Relaxed point defects in Li2SrGeS4 (I-42m)

Each is one defect in a periodic cell, named by the atoms that it adds and removes. Nearby atoms may have rearranged, and its site needn't be the most stable one. Unless it was free, the lattice is the bulk crystal's, which may come from another functional.

Ge in place of one S atom (Ge7Li12S23Sr6, charge -2), loosely relaxed in r2SCAN:
48
Lattice="-6.5584 0 7.8302 -6.5584 0 -7.8302 -3.2792 -9.8377 -3.9151" pbc="T T T"
Sr -9.824 -9.785 -11.627
Ge -8.402 -8.456 -9.075
Ge -9.812 -9.798 -7.86
Sr -6.538 -6.53 -7.795
S -8.524 -4.522 -6.569
S -11.234 -8.665 -6.45
Li -6.707 -9.773 -6.266
Li -9.792 -6.683 -6.237
Li -6.589 -3.207 -5.788
S -11.781 -5.31 -5.274
S -7.838 -7.828 -5.204
S -5.286 -5.252 -5.141
S -7.954 -1.35 -5.082
Ge -13.085 -6.548 -3.956
Ge -6.581 -6.579 -3.882
Sr -9.855 -3.319 -3.926
Sr -3.345 -3.221 -3.887
S -11.757 -7.803 -2.7
S -5.231 -7.793 -2.597
S -7.872 -5.282 -2.612
S -5.392 -1.416 -2.549
Li -13.017 -9.829 -2.018
Li -9.828 -6.556 -1.951
Li -3.216 -6.469 -2.013
Li -6.592 -3.337 -1.873
Li -13.145 -3.234 -1.935
Li -9.871 -0.046 -1.891
S -8.532 -8.568 -1.282
S -11.152 -4.57 -1.285
S -2.03 -1.93 -1.272
S -4.548 -4.59 -1.236
S -8.589 -2.045 -1.234
Sr -6.557 -0.002 -0.084
Ge -9.825 -9.827 0.012
Sr -6.518 -6.629 0.028
Ge -9.878 -3.312 0.037
Ge -3.28 -3.25 0.004
S -11.074 -8.534 1.299
S -8.559 -4.6 1.285
S -11.098 -1.962 1.314
S -4.606 -2.002 1.272
Li -9.835 -6.538 2.031
Li -6.57 -3.32 1.984
Li -3.243 -0.032 1.956
S -7.853 -7.827 2.633
S -7.828 -1.286 2.66
S -7.797 -5.154 5.055
S -5.273 -1.292 5.196

Ge in place of one S atom (Ge7Li12S23Sr6, charge -1, atomic moments summing to 0.5 μB), loosely relaxed in r2SCAN:
48
Lattice="-6.5584 0 7.8302 -6.5584 0 -7.8302 -3.2792 -9.8377 -3.9151" pbc="T T T"
Ge -8.417 -8.487 -9.102
S -8.538 -4.555 -6.581
S -11.171 -8.615 -6.526
Li -6.692 -9.786 -6.206
Li -9.839 -6.601 -6.021
Li -6.582 -3.253 -5.815
S -7.855 -7.827 -5.226
S -11.812 -5.286 -5.236
S -5.269 -5.266 -5.149
S -7.94 -1.368 -5.125
Sr -3.338 -9.805 -3.879
Ge -6.596 -6.57 -3.913
Ge -13.098 -6.545 -3.932
Sr -9.86 -3.302 -3.914
Sr -3.327 -3.238 -3.877
Ge -6.548 -0.041 -3.938
S -11.744 -7.801 -2.699
S -5.293 -7.825 -2.634
S -7.875 -5.279 -2.635
S -5.385 -1.429 -2.552
Li -3.285 -6.496 -2.148
Li -12.91 -9.83 -1.972
Li -13.138 -3.23 -1.957
Li -9.821 -6.54 -1.935
Li -6.598 -3.349 -1.859
Li -9.846 0 -1.909
S -8.536 -8.567 -1.277
S -2.036 -1.958 -1.286
S -4.558 -4.615 -1.248
S -11.141 -4.526 -1.245
S -8.574 -2 -1.223
Sr -6.532 -0.005 -0.07
Ge -9.815 -9.829 0.021
Sr -6.532 -6.613 0.022
Sr -13.057 -6.514 0.025
Ge -9.862 -3.257 0.049
Ge -3.286 -3.279 -0.009
S -11.088 -8.535 1.288
S -8.567 -4.564 1.294
S -4.593 -2.019 1.265
S -11.114 -1.936 1.332
Li -9.829 -6.542 1.995
Li -6.561 -3.309 1.967
Li -3.272 -0.039 1.961
S -7.852 -7.822 2.649
S -7.796 -1.308 2.674
S -7.802 -5.195 5.128
S -5.256 -1.274 5.213

Ge in place of one Li atom (Ge7Li11S24Sr6, charge +3), relaxed in r2SCAN:
48
Lattice="-6.5584 0 7.8302 -6.5584 0 -7.8302 -3.2792 -9.8377 -3.9151" pbc="T T T"
S -8.68 -8.312 -8.929
Ge -10.012 -9.817 -7.756
S -11.194 -8.507 -6.473
S -8.453 -4.586 -6.475
Li -6.525 -9.825 -5.882
Li -9.825 -6.553 -5.801
Li -6.527 -3.203 -5.84
S -5.219 -5.178 -5.17
S -7.888 -1.212 -5.233
S -7.736 -7.833 -5.07
S -11.938 -5.289 -5.084
Sr -9.84 -9.831 -3.908
Ge -13.135 -6.723 -3.932
Ge -6.541 -6.394 -3.921
Sr -9.844 -3.305 -3.89
S -5.029 -7.729 -2.754
S -5.258 -1.196 -2.732
S -11.873 -7.845 -2.55
S -7.769 -5.234 -2.538
Ge -3.276 -6.571 -1.951
Li -9.826 -6.54 -1.98
Li -13.057 -3.237 -2.003
Li -6.604 -3.18 -2.016
Li -9.865 -0.056 -1.966
S -2.011 -2.1 -1.377
S -8.526 -8.548 -1.333
S -11.147 -4.56 -1.303
S -8.551 -1.978 -1.284
S -4.433 -4.835 -1.108
Ge -9.809 -9.836 -0.053
Ge -9.864 -3.257 -0.042
Sr -6.732 -6.596 0.126
Sr -12.954 -6.521 0.123
Ge -3.123 -3.322 0.064
S -4.595 -2.134 1.165
S -11.145 -1.932 1.219
S -11.089 -8.585 1.26
S -8.617 -4.545 1.269
Li -9.747 -0.048 1.816
Li -6.611 -3.312 1.926
Li -9.844 -6.567 2.019
Li -3.405 -0.145 1.994
S -7.795 -1.276 2.571
S -7.9 -7.946 2.66
Sr -9.842 -3.121 3.758
S -8.088 -5.401 5.074
S -5.252 -1.31 5.103
Sr -6.572 -0.153 7.667

Ge in place of one Li atom (Ge7Li11S24Sr6, charge +1), relaxed in r2SCAN:
48
Lattice="-6.5584 0 7.8302 -6.5584 0 -7.8302 -3.2792 -9.8377 -3.9151" pbc="T T T"
S -8.708 -8.386 -9.124
Ge -9.948 -9.8 -7.844
S -11.183 -8.557 -6.516
S -8.484 -4.556 -6.525
Li -9.837 -6.558 -5.956
Li -6.572 -9.818 -5.832
Li -6.513 -3.265 -5.81
S -7.881 -7.83 -5.199
S -11.802 -5.294 -5.2
S -7.881 -1.289 -5.207
S -5.26 -5.309 -5.099
Sr -9.855 -9.832 -3.909
Ge -13.05 -6.551 -3.885
Ge -6.634 -6.57 -3.887
Sr -9.846 -3.309 -3.891
S -5.252 -1.22 -2.759
S -5.465 -7.964 -2.581
S -11.818 -7.85 -2.595
Ge -3.289 -6.551 -2.645
S -7.846 -5.254 -2.597
S -14.223 -5.16 -2.584
Li -13.139 -9.804 -1.971
Li -6.505 -3.275 -1.993
Li -9.835 -6.552 -1.94
Li -13.008 -3.196 -1.858
Li -9.853 -0.018 -1.882
S -8.572 -8.562 -1.262
S -4.42 -4.748 -1.296
S -8.517 -2.008 -1.259
S -1.994 -2.019 -1.317
S -11.091 -4.55 -1.223
Ge -9.848 -9.831 0.017
Sr -6.609 -6.593 0.036
Sr -13.08 -6.536 0.033
Ge -9.802 -3.268 0.032
Ge -3.193 -3.333 -0.011
Sr -0.048 -0.043 -0.028
S -4.615 -2.099 1.151
S -11.13 -8.561 1.309
S -8.551 -4.57 1.326
S -11.125 -1.963 1.263
Li -9.841 -6.566 1.965
Li -6.571 -3.303 2.003
Li -3.413 -0.14 2.025
S -7.835 -1.265 2.641
S -7.854 -7.817 2.732
Sr -9.8 -3.216 3.859
S -5.244 -1.267 5.18

Ge in place of one Li atom (Ge7Li11S24Sr6, charge +2, atomic moments summing to 0.7 μB), relaxed in r2SCAN:
48
Lattice="-6.5584 0 7.8302 -6.5584 0 -7.8302 -3.2792 -9.8377 -3.9151" pbc="T T T"
S -8.71 -8.343 -9.06
Ge -9.986 -9.798 -7.809
S -11.203 -8.537 -6.498
S -8.46 -4.568 -6.499
Li -6.553 -9.814 -5.859
Li -9.833 -6.557 -5.906
Li -6.503 -3.25 -5.81
S -7.834 -7.825 -5.157
S -11.842 -5.292 -5.166
S -7.879 -1.262 -5.221
S -5.216 -5.272 -5.101
Ge -13.068 -6.612 -3.903
Ge -6.605 -6.5 -3.903
Sr -9.849 -3.303 -3.894
S -5.254 -1.205 -2.766
S -11.824 -7.854 -2.587
S -5.337 -7.871 -2.608
S -14.351 -5.261 -2.611
S -7.829 -5.242 -2.584
Ge -3.287 -6.561 -2.326
Li -9.829 -6.55 -1.958
Li -6.561 -3.232 -2.021
Li -13.048 -3.206 -1.917
Li -9.874 -0.025 -1.901
S -8.539 -8.565 -1.299
S -11.127 -4.553 -1.262
S -8.543 -1.998 -1.271
S -2.005 -2.043 -1.343
S -4.423 -4.794 -1.234
Ge -9.829 -9.833 -0.012
Ge -9.836 -3.265 0.004
Ge -3.151 -3.342 0.015
Sr -6.57 -0.001 -0.005
Sr -6.662 -6.587 0.078
Sr -13.03 -6.535 0.074
S -4.6 -2.123 1.14
S -11.133 -1.944 1.247
S -11.106 -8.563 1.287
S -8.583 -4.562 1.301
Li -9.799 -0.001 1.898
Li -9.84 -6.566 1.972
Li -6.585 -3.31 1.961
Li -3.39 -0.151 1.994
S -7.809 -1.273 2.61
S -7.892 -7.851 2.737
Sr -9.811 -3.178 3.818
S -5.251 -1.285 5.151
Sr -6.594 -0.088 7.75

Ge in place of one Sr atom (Ge7Li12S24Sr5, charge +2), loosely relaxed in r2SCAN:
48
Lattice="-6.5584 0 7.8302 -6.5584 0 -7.8302 -3.2792 -9.8377 -3.9151" pbc="T T T"
S -8.527 -8.522 -9.044
Ge -9.81 -9.782 -7.795
Sr -6.712 -6.48 -7.767
S -11.053 -8.455 -6.519
S -8.639 -4.587 -6.514
Li -6.828 -3.02 -6.074
Li -9.814 -6.574 -5.813
S -7.773 -7.886 -5.23
S -11.985 -5.329 -5.233
S -5.344 -5.195 -5.222
S -8.026 -1.221 -4.921
Sr -9.873 -9.822 -3.977
Sr -9.79 -3.484 -3.992
Ge -6.564 -6.555 -3.93
Ge -13.057 -6.604 -3.807
Sr -3.373 -3.322 -3.702
Li -9.36 -0.3 -2.893
S -5.287 -7.836 -2.684
S -7.891 -5.325 -2.633
S -5.296 -1.294 -2.617
S -11.784 -7.838 -2.531
Li -13.251 -3.38 -1.999
Li -6.595 -3.314 -2.017
Li -13.19 -9.728 -1.947
Li -3.35 -6.677 -1.909
Li -9.858 -6.505 -1.882
Li -3.294 -0.155 -1.719
S -11.236 -4.533 -1.306
S -8.567 -2.001 -1.342
S -8.646 -8.534 -1.212
S -4.632 -4.627 -1.239
S -2.011 -2.118 -1.2
Ge -12.061 -0.089 -0.993
Ge -9.965 -3.168 -0.151
Sr -6.529 -6.582 -0.113
Ge -3.373 -3.324 0.028
S -11.469 -1.482 0.726
S -4.646 -2.003 1.298
S -8.828 -4.316 1.356
Li -3.176 -0.051 1.68
Li -6.679 -3.243 1.928
S -10.692 -8.985 1.986
Li -9.857 -6.472 2.266
S -7.683 -7.976 2.571
S -8.008 -1.245 2.791
Ge -6.61 -0.008 3.912
S -5.147 -1.37 5.005
S -7.947 -5.395 5.142

Ge in place of one Sr atom (Ge7Li12S24Sr5, charge +1, atomic moments summing to 0.6 μB), relaxed in r2SCAN:
48
Lattice="-6.5584 0 7.8302 -6.5584 0 -7.8302 -3.2792 -9.8377 -3.9151" pbc="T T T"
S -8.527 -8.562 -9.032
Ge -9.843 -9.835 -7.813
Sr -6.568 -6.571 -7.802
S -11.107 -8.526 -6.543
S -8.558 -4.581 -6.546
Li -6.599 -3.176 -5.979
Li -9.858 -6.575 -5.868
Li -6.511 -9.834 -5.787
S -7.823 -7.828 -5.158
S -11.907 -5.328 -5.222
S -5.303 -5.224 -5.185
S -7.882 -1.315 -5.069
Ge -13.14 -6.611 -3.9
Ge -6.55 -6.531 -3.882
Sr -9.84 -3.345 -3.93
Sr -3.301 -3.3 -3.907
S -5.244 -7.826 -2.655
S -11.844 -7.875 -2.636
S -7.864 -5.276 -2.615
S -5.24 -1.282 -2.631
Li -9.769 -0.004 -2.063
Li -9.847 -6.582 -1.975
Li -3.251 -6.624 -1.974
Li -6.582 -3.283 -2.012
Li -13.159 -3.355 -1.943
S -8.552 -8.593 -1.307
S -11.152 -4.592 -1.333
S -4.552 -4.552 -1.291
S -8.561 -2.01 -1.329
S -1.949 -1.995 -1.215
Ge -9.898 -9.819 -0.077
Ge -9.899 -3.259 -0.084
Sr -6.577 -6.563 -0.038
Ge -3.285 -3.287 0.025
Sr -6.58 -0.012 -0.03
S -11.275 -1.855 0.993
S -11.069 -8.588 1.335
S -8.65 -4.513 1.267
S -4.586 -2.015 1.286
Li -6.607 -3.3 1.908
Li -9.921 -0.003 1.856
Li -3.218 -0.04 1.866
Li -9.859 -6.543 2.05
S -7.872 -7.927 2.63
S -7.896 -1.301 2.623
S -7.885 -5.315 5.16
S -5.344 -1.249 5.216
Ge -6.222 -0.135 7.206

One Li vacancy (Ge16Li31S64Sr16, charge -1), relaxed in r2SCAN:
127
Lattice="0 -13.1169 7.8302 13.1169 0 7.8302 -13.1169 0 7.8302" pbc="T T T"
Li 3.287 -0.002 1.965
S -1.288 -1.296 2.662
Ge -0.003 -6.56 3.921
Sr -3.273 -3.282 3.914
Sr 3.267 -3.282 3.923
Ge 0.033 -0.011 3.911
S -1.291 -5.28 5.193
S -5.273 -1.289 5.176
S 1.275 -1.319 5.22
Li -3.273 0 5.85
Li 3.263 -0.004 5.844
Li -0.004 -9.836 5.928
Li -3.282 -6.563 5.888
Li 3.285 -6.573 5.893
Li -0.005 -3.303 5.903
S -2.024 -8.569 6.54
S -4.572 -4.564 6.564
S 1.989 -4.589 6.578
S -8.546 -1.992 6.563
S -1.999 -1.994 6.556
S 4.564 -1.995 6.554
Ge 3.29 -9.799 7.828
Ge -9.837 -3.278 7.833
Ge -3.281 -3.276 7.832
Ge 3.278 -3.284 7.826
Ge 9.837 -3.27 7.824
Sr 0.002 -13.021 7.892
Sr -0.008 -6.651 7.892
S -2.046 -11.151 9.095
S -4.577 -8.549 9.077
S 2.043 -8.518 9.095
S -8.549 -4.566 9.102
S -1.999 -4.559 9.102
S 4.576 -4.558 9.097
S -11.12 -1.994 9.101
S -4.569 -1.986 9.101
S 1.995 -1.989 9.094
S 8.54 -1.994 9.094
Li -6.551 -9.833 9.788
Li 6.551 -9.838 9.786
Li -9.84 -6.556 9.788
Li -3.287 -6.553 9.794
Li 3.284 -6.548 9.773
Li -6.558 -3.277 9.782
Li 0.003 -3.285 9.778
Li 6.559 -3.277 9.788
Li 13.114 -3.269 9.78
Li -3.277 0.001 9.789
Li 9.833 -0.006 9.774
S 1.316 -11.88 10.476
S -5.277 -11.835 10.467
S -7.847 -7.84 10.475
S -1.318 -7.793 10.476
S 5.275 -7.838 10.467
S -11.836 -5.272 10.476
S -5.275 -5.26 10.474
S 1.286 -5.259 10.491
S 7.85 -5.268 10.466
S -7.843 -1.296 10.475
S -1.282 -1.285 10.476
S 5.266 -1.289 10.469
Ge 6.551 -13.114 11.743
Sr -9.839 -9.838 11.748
Sr -3.188 -9.841 11.679
Sr 3.184 -9.83 11.679
Sr 9.835 -9.833 11.747
Ge -6.552 -6.557 11.743
Ge 6.559 -6.555 11.735
Ge -0.037 -6.543 11.741
Sr 3.269 -3.273 11.745
Ge 6.556 0 11.736
Sr -3.272 -3.273 11.752
S -1.269 -11.857 13.028
S -7.843 -11.835 13.012
S 5.247 -11.826 12.992
S -11.833 -7.849 13.015
S -5.248 -7.843 12.995
S 1.267 -7.812 13.027
S 7.841 -7.835 13.012
S -7.842 -5.271 13.015
S 5.273 -5.264 13.004
S -1.276 -5.233 13.048
S -5.277 -1.283 13.016
S 1.289 -1.271 13.024
Li 0.001 -9.835 13.632
Li -9.836 -13.108 13.72
Li 9.831 -13.099 13.723
Li -6.533 -9.841 13.665
Li 6.532 -9.83 13.665
Li -3.262 -6.551 13.675
Li 3.273 -6.554 13.679
Li -6.558 -3.278 13.699
Li 0.006 -3.251 13.733
Li 6.558 -3.277 13.699
S 8.513 -11.113 14.35
S -11.096 -11.104 14.373
S -4.556 -11.127 14.376
S 1.984 -11.122 14.384
S -8.516 -8.56 14.35
S -1.985 -8.551 14.384
S 4.554 -8.546 14.373
S -4.566 -4.562 14.384
S 1.999 -4.561 14.388
S -1.992 -1.967 14.405
Sr 6.552 -13.106 15.649
Ge -3.276 -9.838 15.646
Ge 3.274 -9.834 15.646
Sr -6.556 -6.565 15.648
Sr -6.556 -13.107 15.656
Sr -0.004 -13.115 15.652
Ge 9.823 -9.871 15.657
Sr 0 -6.556 15.651
Sr 6.552 -6.564 15.655
S -8.543 -11.121 16.91
S -1.997 -11.119 16.933
S 4.563 -11.116 16.922
S -4.565 -8.554 16.921
S 1.996 -8.551 16.931
S -1.997 -4.563 16.925
Li 3.28 -13.113 17.608
Li 0 -9.836 17.613
Li -3.279 -6.559 17.608
S -5.272 -11.832 18.304
S 1.284 -11.833 18.295
S -1.286 -7.84 18.296
Ge 0 -13.111 19.58
S -1.288 -11.821 20.843
